Relaxed structures: I4/mcm W5Si3(100) on Im-3m W(100)

2 cells of W5Si3(100) on 9 of W(100), with [001] along [001]; the film is strained by −1.2% and −3.8% in the plane and +2.0% along its normal. The learned potential PET-MAD placed the film on the substrate, for up to three pairs of terminations. DFT then relaxed up to 6 Å on each side of the interface, with the rest of the substrate held and the rest of the film rigid, and the same atoms of each slab alone.

The interface (36 Si and 132 W atoms), relaxed in r2SCAN+rVV10:
168
Lattice="9.4765 0 0 0 9.4765 0 0 0 40.32" pbc="T T F"
W 1.586 1.579 6.639
W 4.745 1.579 6.639
W 7.904 1.579 6.639
W 1.586 4.738 6.639
W 4.745 4.738 6.639
W 7.904 4.738 6.639
W 1.586 7.897 6.639
W 4.745 7.897 6.639
W 7.904 7.897 6.639
W 0.002 0.001 8.034
W 3.161 0.001 8.034
W 6.32 0.001 8.034
W 0.002 3.159 8.034
W 3.161 3.159 8.034
W 6.32 3.159 8.034
W 0.002 6.318 8.034
W 3.161 6.318 8.034
W 6.32 6.318 8.034
W 1.58 1.579 9.684
W 4.739 1.579 9.684
W 7.898 1.579 9.684
W 1.58 4.738 9.684
W 4.739 4.738 9.684
W 7.898 4.738 9.684
W 1.58 7.897 9.684
W 4.739 7.897 9.684
W 7.898 7.897 9.684
W 0 0 11.228
W 3.159 0 11.228
W 6.318 0 11.228
W 0 3.159 11.228
W 3.159 3.159 11.228
W 6.318 3.159 11.228
W 0 6.318 11.228
W 3.159 6.318 11.228
W 6.318 6.318 11.228
W 1.57 1.562 12.806
W 4.744 1.559 12.809
W 7.897 1.56 12.824
W 1.573 4.759 12.809
W 4.747 4.757 12.805
W 7.896 4.758 12.824
W 1.571 7.898 12.836
W 4.745 7.897 12.837
W 7.897 7.897 12.847
W 6.335 3.15 14.319
W 3.158 3.159 14.26
W 9.458 3.168 14.319
W 3.159 6.364 14.4
W 6.32 6.365 14.43
W 9.46 6.361 14.438
W 3.157 9.431 14.401
W 6.333 9.433 14.438
W 9.472 9.431 14.43
W 1.572 1.533 15.892
W 4.721 1.49 15.902
W 1.595 4.828 15.901
W 4.744 4.788 15.89
W 7.955 1.503 15.976
W 7.837 4.816 15.974
W 1.602 7.909 16.14
W 4.713 7.886 16.143
W 7.896 7.897 16.205
W 3.159 3.163 17.133
W 6.265 2.99 17.222
W 0.047 3.335 17.227
W 6.128 0.083 17.634
W 0.204 6.236 17.64
W 3.138 0.11 17.693
W 0.216 0.151 17.695
W 3.168 6.207 17.698
W 6.092 6.16 17.699
W 4.389 2.29 19.113
W 1.918 3.992 19.124
W 8.971 2.219 19.276
W 6.809 4.083 19.28
Si 1.905 1.251 19.714
Si 4.397 5.046 19.708
Si 6.673 1.399 19.925
Si 9.11 4.901 19.919
W 4.323 0.517 20.894
W 1.98 5.789 20.881
W 9.062 0.509 21.036
W 6.719 5.797 21.032
Si 3.151 7.889 21.317
Si 0.787 7.874 21.375
Si 5.515 7.906 21.38
Si 7.89 7.891 21.44
W 3.151 3.15 21.544
W 0.786 3.125 21.626
W 5.516 3.18 21.623
W 7.89 3.152 21.73
W 1.986 0.525 22.34
W 4.316 5.777 22.338
W 6.68 0.534 22.412
W 9.1 5.771 22.408
Si 4.32 1.559 23.257
Si 9.099 1.554 23.322
Si 1.985 4.748 23.251
Si 6.68 4.751 23.318
W 1.972 7.203 23.748
W 6.703 7.201 23.762
W 4.331 8.58 23.751
W 9.076 8.581 23.763
W 1.979 2.413 24.315
W 6.691 2.407 24.336
W 4.324 3.894 24.315
W 9.089 3.9 24.336
Si 4.333 6.307 24.855
Si 9.077 6.31 24.88
Si 1.968 9.475 24.855
Si 6.702 9.472 24.881
W 4.336 1.031 25.755
W 9.075 1.031 25.755
W 1.967 5.276 25.751
W 6.705 5.276 25.751
Si 0.783 3.155 26.507
Si 3.151 3.155 26.508
Si 5.521 3.155 26.507
Si 7.89 3.155 26.508
W 0.781 7.89 26.506
W 3.15 7.891 26.507
W 5.52 7.89 26.506
W 7.888 7.891 26.507
W 1.964 1.029 27.259
W 6.702 1.029 27.259
W 4.339 5.278 27.265
W 9.077 5.278 27.265
Si 4.334 0.019 28.15
Si 9.072 0.019 28.15
Si 1.968 6.287 28.15
Si 6.706 6.287 28.15
W 4.337 2.433 28.669
W 9.075 2.433 28.669
W 1.969 3.874 28.674
W 6.707 3.874 28.674
W 4.338 7.238 29.275
W 9.076 7.238 29.275
W 1.966 8.546 29.271
W 6.704 8.546 29.271
Si 1.966 1.528 29.687
Si 6.705 1.528 29.687
Si 4.34 4.777 29.688
Si 9.079 4.777 29.688
W 4.336 0.501 30.641
W 9.074 0.501 30.641
W 1.968 5.808 30.646
W 6.707 5.808 30.646
W 0.784 3.152 31.314
W 3.153 3.154 31.31
W 5.522 3.152 31.314
W 7.892 3.154 31.31
Si 0.783 7.894 31.698
Si 3.15 7.892 31.701
Si 5.521 7.894 31.698
Si 7.889 7.892 31.701
W 1.972 0.61 32.038
W 6.71 0.61 32.038
W 4.338 5.698 32.037
W 9.076 5.698 32.037
Si 4.341 1.34 33.078
Si 9.079 1.34 33.078
Si 1.974 4.961 33.083
Si 6.712 4.961 33.083
W 1.971 2.523 33.742
W 6.709 2.523 33.742
W 4.34 3.781 33.743
W 9.079 3.781 33.743

The strained slab of I4/mcm W5Si3(100) alone (36 Si and 60 W atoms), relaxed in r2SCAN+rVV10:
96
Lattice="9.4765 0 0 0 9.4765 0 0 0 28" pbc="T T F"
W 4.33 2.464 6.761
W 9.068 2.464 6.761
W 1.961 3.844 6.761
W 6.699 3.844 6.761
Si 1.961 1.335 7.291
Si 6.699 1.335 7.291
Si 4.33 4.973 7.29
Si 9.068 4.973 7.291
W 4.33 0.582 8.453
W 9.068 0.582 8.453
W 1.961 5.726 8.452
W 6.699 5.726 8.452
Si 0.776 7.892 8.847
Si 3.146 7.892 8.85
Si 5.515 7.892 8.847
Si 7.884 7.892 8.85
W 0.776 3.154 9.129
W 3.146 3.154 9.129
W 5.515 3.154 9.129
W 7.884 3.154 9.129
W 1.961 0.534 9.843
W 6.699 0.534 9.843
W 4.33 5.774 9.842
W 9.069 5.774 9.842
Si 4.33 1.554 10.787
Si 9.069 1.554 10.787
Si 1.961 4.754 10.785
Si 6.699 4.754 10.785
W 1.96 7.21 11.234
W 6.698 7.21 11.234
W 4.331 8.575 11.236
W 9.069 8.575 11.236
W 1.961 2.416 11.811
W 6.699 2.416 11.811
W 4.33 3.892 11.811
W 9.068 3.892 11.811
Si 1.961 0 12.356
Si 6.7 0 12.356
Si 4.329 6.308 12.356
Si 9.067 6.308 12.356
W 4.33 1.032 13.248
W 9.069 1.032 13.248
W 1.961 5.278 13.243
W 6.7 5.278 13.243
Si 0.777 3.157 13.999
Si 3.146 3.156 14.001
Si 5.515 3.157 13.999
Si 7.884 3.156 14.001
W 0.776 7.892 13.999
W 3.145 7.892 14
W 5.514 7.892 13.999
W 7.883 7.892 14
W 1.958 1.031 14.752
W 6.696 1.031 14.752
W 4.333 5.279 14.758
W 9.071 5.279 14.758
Si 4.328 0.021 15.642
Si 9.067 0.021 15.642
Si 1.962 6.288 15.643
Si 6.7 6.288 15.643
W 4.331 2.435 16.162
W 9.07 2.435 16.162
W 1.963 3.876 16.167
W 6.702 3.876 16.167
W 4.332 7.239 16.767
W 9.071 7.239 16.767
W 1.96 8.547 16.763
W 6.698 8.547 16.763
Si 1.961 1.53 17.18
Si 6.699 1.53 17.18
Si 4.335 4.778 17.181
Si 9.073 4.778 17.181
W 4.33 0.503 18.134
W 9.069 0.503 18.134
W 1.963 5.809 18.139
W 6.701 5.809 18.139
W 0.778 3.154 18.807
W 3.148 3.155 18.802
W 5.517 3.154 18.807
W 7.886 3.155 18.802
Si 0.777 7.896 19.191
Si 3.145 7.894 19.194
Si 5.516 7.896 19.191
Si 7.883 7.894 19.194
W 1.966 0.612 19.53
W 6.704 0.612 19.53
W 4.332 5.7 19.53
W 9.07 5.7 19.53
Si 4.335 1.341 20.571
Si 9.073 1.341 20.571
Si 1.968 4.962 20.575
Si 6.706 4.962 20.575
W 1.965 2.525 21.234
W 6.704 2.525 21.234
W 4.335 3.783 21.236
W 9.073 3.783 21.236
